Relaxed structures from a DFT study of one Fe atom on free-standing monolayer h-BN with a six-atom hole (one ring)

They can include metastable forms and reference structures, such as a clean host or a free molecule. Learned potentials proposed many of the starting structures, and made any amorphous part.

A slab (B33FeN33), relaxed in r2SCAN+rVV10:
67
Lattice="14.9964 0 0 -7.4982 12.9873 0 0 0 14" pbc="T T F"
N 3.701 0.742 7.018
N 6.23 0.733 7.019
N 8.751 0.731 7.018
N 11.277 0.731 7.019
Fe 0.155 0.961 7.017
B 4.976 1.45 7.019
B 7.492 1.442 7.018
B 10.007 1.443 7.018
B 2.506 1.498 7.018
B 12.469 1.481 7.019
N 0.011 2.853 7.016
N 2.494 2.913 7.018
N 4.99 2.895 7.018
N 7.495 2.89 7.015
N 10.002 2.89 7.016
N 12.506 2.896 7.016
B -1.224 3.595 7.015
B 1.231 3.613 7.016
B 3.752 3.625 7.016
B 6.245 3.607 7.013
B 8.748 3.604 7.012
B 11.245 3.615 7.014
N -1.246 5.049 7.014
N 1.241 5.06 7.015
N 3.742 5.063 7.011
N 6.243 5.053 7.005
N 8.748 5.051 7.005
N 11.249 5.056 7.009
B -2.495 5.78 7.01
B -0.006 5.786 7.013
B 2.489 5.786 7.011
B 4.99 5.772 7.004
B 7.495 5.759 6.999
B 10.001 5.769 7.003
N -2.505 7.226 7.007
N -0.009 7.228 7.011
N 2.49 7.229 7.006
N 4.983 7.215 6.994
N 7.493 7.211 6.989
N 10.001 7.215 6.997
B 6.224 7.899 6.987
B 8.759 7.902 6.99
B -3.749 7.964 7.002
B -1.257 7.957 7.01
B 1.239 7.956 7.008
B 3.733 7.962 6.998
N -3.765 9.403 7.002
N -1.262 9.397 7.011
N 1.239 9.395 7.008
N 3.74 9.396 6.997
N 6.208 9.373 6.981
N 8.767 9.38 6.986
B 7.485 9.753 6.983
B -2.515 10.127 7.009
B -0.011 10.118 7.011
B 2.493 10.122 7.005
B -4.992 10.205 6.999
B 4.965 10.196 6.994
N -5.081 11.593 7.006
N -2.534 11.566 7.014
N -0.011 11.56 7.014
N 2.511 11.56 7.01
N 5.057 11.576 7.003
B 3.823 12.245 7.011
B -3.84 12.26 7.013
B -1.276 12.273 7.016
B 1.257 12.269 7.014

A slab (B33FeN33), relaxed in r2SCAN+rVV10:
67
Lattice="14.9964 0 0 -7.4982 12.9873 0 0 0 14" pbc="T T F"
N 3.753 0.718 0.017
N 6.239 0.723 0.019
N 8.723 0.722 0.026
N 11.206 0.703 0.032
B 2.534 1.438 0.017
B 7.477 1.448 0.022
B 4.999 1.451 0.018
B 9.937 1.454 0.028
B 12.173 1.62 0.027
N -0.015 2.806 0.019
N 2.477 2.85 0.017
N 4.986 2.888 0.018
N 7.481 2.894 0.022
N 9.975 2.897 0.026
N 12.491 2.916 0.022
B 1.183 3.546 0.018
B -1.173 3.576 0.019
B 3.727 3.599 0.017
B 6.23 3.619 0.019
B 8.719 3.625 0.022
B 11.207 3.648 0.022
N -1.253 5.04 0.017
N 1.235 5.024 0.017
N 3.734 5.043 0.018
N 6.234 5.06 0.018
N 8.732 5.064 0.02
N 11.232 5.067 0.019
B -2.492 5.773 0.017
B -0.002 5.76 0.017
B 2.476 5.76 0.017
B 4.979 5.781 0.018
B 7.479 5.787 0.019
B 9.98 5.79 0.019
N -2.509 7.218 0.016
N -0.008 7.21 0.016
N 2.491 7.212 0.018
N 4.991 7.227 0.018
N 7.487 7.231 0.018
N 9.986 7.228 0.018
B -3.757 7.95 0.017
B -1.253 7.935 0.016
B 1.242 7.933 0.018
B 8.737 7.944 0.018
B 3.739 7.955 0.018
B 6.237 7.958 0.017
N -3.766 9.397 0.016
N -1.26 9.379 0.017
N 1.241 9.377 0.019
N 3.752 9.395 0.019
N 6.255 9.414 0.017
N 8.744 9.396 0.018
B -5.014 10.144 0.017
B -2.507 10.103 0.017
B -0.006 10.096 0.019
B 2.497 10.099 0.02
B 7.501 10.07 0.017
B 5.001 10.189 0.019
N -2.513 11.546 0.017
N -0.01 11.543 0.02
N 2.493 11.542 0.024
N -5.039 11.584 0.019
N 5.039 11.592 0.024
B 3.798 12.202 0.026
B -3.772 12.26 0.018
B -1.26 12.263 0.019
B 1.247 12.253 0.023
Fe -6.61 12.649 0.02

A slab (B33FeN33), relaxed in r2SCAN+rVV10:
67
Lattice="14.9964 0 0 -7.4982 12.9873 0 0 0 14" pbc="T T F"
N 3.772 0.706 6.997
N 6.254 0.724 7.003
N 8.739 0.726 7.006
N 11.225 0.72 7.005
B 12.444 1.44 7.002
B 5.04 1.457 6.999
B 7.5 1.451 7.004
B 9.979 1.453 7.005
B 2.805 1.623 6.995
N -0.004 2.809 6.996
N 2.487 2.919 6.994
N 5.003 2.9 6.998
N 7.497 2.896 7.003
N 9.992 2.891 7.004
N 12.5 2.852 7.001
B -1.202 3.549 6.998
B 1.154 3.579 6.995
B 6.258 3.627 7
B 8.748 3.621 7.003
B 11.25 3.601 7.003
B 3.771 3.651 6.996
N -1.254 5.027 6.999
N 1.234 5.042 6.996
N 11.244 5.046 7.003
N 3.745 5.07 6.997
N 6.246 5.066 7
N 8.744 5.062 7.003
B -2.495 5.763 7.002
B -0.017 5.763 6.998
B 2.473 5.775 6.997
B 4.997 5.792 6.999
B 7.499 5.789 7.002
B 9.999 5.783 7.003
N -2.51 7.214 7.003
N -0.011 7.213 7.001
N 2.49 7.221 6.999
N 4.991 7.23 7.001
N 7.49 7.233 7.003
N 9.986 7.229 7.003
B -1.261 7.936 7.003
B 1.234 7.937 7.001
B 6.24 7.946 7.003
B -3.759 7.957 7.004
B 3.738 7.952 7.001
B 8.74 7.961 7.004
N -3.771 9.398 7.004
N -1.26 9.379 7.005
N 1.241 9.382 7.004
N 3.747 9.4 7.003
N 6.233 9.398 7.006
N 8.722 9.417 7.005
B -2.517 10.101 7.005
B -0.014 10.099 7.005
B 2.488 10.106 7.005
B 4.995 10.146 7.005
B 7.476 10.074 7.005
B -5.021 10.192 7.003
N -2.512 11.545 7.004
N -0.009 11.546 7.006
N 2.494 11.548 7.006
N -5.058 11.595 7.002
N 5.02 11.586 7.005
B -3.817 12.205 7.002
B -1.266 12.255 7.004
B 1.241 12.266 7.006
B 3.753 12.263 7.006
Fe 6.592 12.649 7.004
